Relaxed structures from a DFT study of gaseous Ti(NCO)(OMe)3; name: (isocyanato)trimethoxotitanium

They can include metastable forms and fragments. An ion may have rearranged or come apart. Learned potentials proposed many of the starting structures.

The neutral form of Ti(NCO)(OMe)3 (4 C, 9 H, 1 N, 4 O and 1 Ti atoms, singlet), relaxed in ωB97X-D3(BJ):
19
pbc="F F F"
Ti 0.388 -0.21 0.187
O 3.884 -2.014 1.938
C 2.931 -1.521 1.455
N 1.963 -1.02 0.964
C 0.915 1.421 -2.287
O 0.72 0.279 -1.486
H 0.232 1.391 -3.152
H 0.721 2.342 -1.711
H 1.953 1.444 -2.657
C -1.757 -2.146 -0.665
O -0.957 -1.366 0.193
H -2.822 -1.916 -0.493
H -1.514 -1.942 -1.722
H -1.589 -3.216 -0.459
C -1.053 1.71 2.013
O -0.078 1.224 1.121
H -1.878 0.987 2.125
H -0.598 1.888 3.001
H -1.461 2.663 1.636

The cation of Ti(NCO)(OMe)3 (4 C, 9 H, 1 N, 4 O and 1 Ti atoms, charge +1, doublet), relaxed in ωB97X-D3(BJ):
19
pbc="F F F"
Ti -0.044 -0.071 -0.114
O -2.136 -1.953 -3.239
C -1.663 -1.442 -2.313
N -1.185 -0.908 -1.332
C 2.52 -1.689 0.631
O 1.259 -1.068 0.405
H 3.324 -0.958 0.46
H 2.626 -2.539 -0.057
H 2.551 -2.043 1.671
C -2.536 -0.122 1.766
O -1.223 0.193 1.552
H -3.057 -0.532 0.89
H -2.548 -0.83 2.633
H -3.032 0.772 2.209
C 1.063 2.695 -1.057
O 0.413 1.52 -0.586
H 0.801 2.846 -2.114
H 0.713 3.549 -0.459
H 2.151 2.58 -0.946

The anion of Ti(NCO)(OMe)3 (4 C, 9 H, 1 N, 4 O and 1 Ti atoms, charge -1, doublet), relaxed in ωB97X-D3(BJ):
19
pbc="F F F"
Ti 0.232 0.705 -0.053
O 2.306 -2.125 2.682
C 1.73 -1.374 1.942
N 1.155 -0.638 1.212
C 2.007 0.38 -2.392
O 1.451 1.187 -1.402
H 2.361 0.992 -3.248
H 2.879 -0.194 -2.016
H 1.276 -0.354 -2.793
C -1.494 -1.663 -0.67
O -1.156 -0.328 -0.861
H -0.832 -2.172 0.062
H -2.536 -1.769 -0.298
H -1.435 -2.237 -1.62
C -1.613 1.911 1.913
O -0.578 2.045 0.991
H -2.394 1.203 1.565
H -1.248 1.545 2.895
H -2.111 2.887 2.091

The neutral form of Ti(NCO)(OMe)2 (3 C, 6 H, 1 N, 3 O and 1 Ti atoms, doublet), relaxed in ωB97X-D3(BJ):
14
pbc="F F F"
Ti 0.303 -0.087 0.408
O 2.792 -0.984 3.833
C 2.124 -0.731 2.9
N 1.443 -0.472 1.947
C 1.225 1.821 -1.958
O 0.887 0.994 -0.88
H 0.402 1.857 -2.693
H 1.426 2.845 -1.604
H 2.13 1.44 -2.461
C -2.592 -1.354 0.093
O -1.311 -0.829 0.298
H -3.036 -0.947 -0.831
H -2.544 -2.453 0.006
H -3.249 -1.1 0.942

The cation of Ti(NCO)(OMe)2 (3 C, 6 H, 1 N, 3 O and 1 Ti atoms, charge +1, singlet), relaxed in ωB97X-D3(BJ):
14
pbc="F F F"
Ti -0.041 0.374 0.874
O 2.878 -1.743 3.028
C 2.057 -1.128 2.501
N 1.186 -0.473 1.953
C 1.105 2.003 -1.535
O 0.623 1.378 -0.342
H 0.441 1.745 -2.371
H 1.11 3.089 -1.371
H 2.127 1.646 -1.725
C -2.348 -1.422 -0.239
O -1.37 -0.585 0.384
H -2.422 -1.157 -1.303
H -2.037 -2.47 -0.12
H -3.309 -1.254 0.265

The anion of Ti(NCO)(OMe)2 (3 C, 6 H, 1 N, 3 O and 1 Ti atoms, charge -1, triplet), relaxed in ωB97X-D3(BJ):
14
pbc="F F F"
Ti 0.193 -0.034 0.281
O 2.575 -0.566 4.043
C 1.942 -0.424 3.027
N 1.321 -0.285 2.028
C 1.443 1.827 -2.056
O 1.046 1.071 -0.98
H 0.736 2.659 -2.27
H 2.441 2.289 -1.89
H 1.52 1.225 -2.988
C -2.664 -1.562 0.157
O -1.441 -0.964 0.332
H -3.477 -0.82 -0.004
H -2.678 -2.246 -0.721
H -2.957 -2.17 1.041
